Relaxed crystal structures

Sn5Se6 (C2/m), relaxed in r2SCAN+rVV10:
{"group": "C2/m", "cell": {"a": 21.327, "b": 4.031, "c": 7.738, "beta": 113.76}, "sites": [["Sn", "2a", 0, 0, 0], ["Sn", "4i", 0.6097, 0, 0.7482], ["Sn", "4i", 0.6679, 0, 0.3318], ["Se", "4i", 0.5272, 0, 0.2933], ["Se", "4i", 0.1429, 0, 0.0327], ["Se", "4i", 0.1933, 0, 0.6091]]}

ZrSn4Se6 (C2/m), no spin, relaxed in r2SCAN+rVV10:
{"group": "C2/m", "cell": {"a": 23.672, "b": 3.901, "c": 7.394, "beta": 107.17}, "sites": [["Zr", "2a", 0, 0, 0], ["Sn", "4i", 0.6078, 0, 0.8043], ["Sn", "4i", 0.6778, 0, 0.4637], ["Se", "4i", 0.5123, 0, 0.2641], ["Se", "4i", 0.1194, 0, 0.0675], ["Se", "4i", 0.2329, 0, 0.7131]]}

Sn5Se6 (C2/m), no spin, relaxed in r2SCAN+rVV10:
{"group": "C2/m", "cell": {"a": 23.908, "b": 3.947, "c": 7.399, "beta": 109.76}, "sites": [["Sn", "2a", 0, 0, 0], ["Sn", "4i", 0.617, 0, 0.8389], ["Sn", "4i", 0.6794, 0, 0.4862], ["Se", "4i", 0.5052, 0, 0.2622], ["Se", "4i", 0.1193, 0, 0.0962], ["Se", "4i", 0.2427, 0, 0.7247]]}

ZrSn2Se4 (Pbam), relaxed in r2SCAN+rVV10:
{"group": "Pbam", "cell": {"a": 7.934, "b": 12.913, "c": 3.901}, "sites": [["Zr", "2a", 0, 0, 0], ["Sn", "4h", 0.1621, 0.3474, 0.5], ["Se", "4g", 0.1092, 0.8013, 0], ["Se", "4h", 0.2245, 0.05, 0.5]]}

ZrSn2Se4 (Pbam), relaxed in r2SCANh:
{"group": "Pbam", "cell": {"a": 8.342, "b": 13.116, "c": 3.899}, "sites": [["Zr", "2a", 0, 0, 0], ["Sn", "4h", 0.1794, 0.3534, 0.5], ["Se", "4g", 0.1082, 0.8051, 0], ["Se", "4h", 0.212, 0.0508, 0.5]]}

Sn3Se4 (C2/m), relaxed in r2SCAN+rVV10:
{"group": "C2/m", "cell": {"a": 13.485, "b": 4.09, "c": 6.966, "beta": 99.37}, "sites": [["Sn", "2a", 0, 0, 0], ["Sn", "4i", 0.7403, 0, 0.2537], ["Se", "4i", 0.1228, 0, 0.3722], ["Se", "4i", 0.6217, 0, 0.8773]]}

Sn3Se4 (Pbam), relaxed in r2SCAN+rVV10:
{"group": "Pbam", "cell": {"a": 8.381, "b": 11.906, "c": 4.012}, "sites": [["Sn", "2a", 0, 0, 0], ["Sn", "4h", 0.1369, 0.2951, 0.5], ["Se", "4g", 0.1247, 0.7913, 0], ["Se", "4h", 0.2048, 0.0671, 0.5]]}

SnSe3 (C2/m), relaxed in r2SCAN+rVV10:
{"group": "C2/m", "cell": {"a": 14.022, "b": 3.828, "c": 8.219, "beta": 103.53}, "sites": [["Sn", "4i", 0.3524, 0, 0.1505], ["Se", "4i", 1.0012, 0, 0.1428], ["Se", "4i", 0.2785, 0, 0.8114], ["Se", "4i", 0.4169, 0, 0.4901]]}

ZrSn2Se4 (Pbam), no spin, relaxed in r2SCAN+rVV10:
{"group": "Pbam", "cell": {"a": 8.453, "b": 12.538, "c": 3.96}, "sites": [["Zr", "2a", 0, 0, 0], ["Sn", "4h", 0.0349, 0.2673, 0.5], ["Se", "4g", 0.1591, 0.8149, 0], ["Se", "4h", 0.1919, 0.074, 0.5]]}
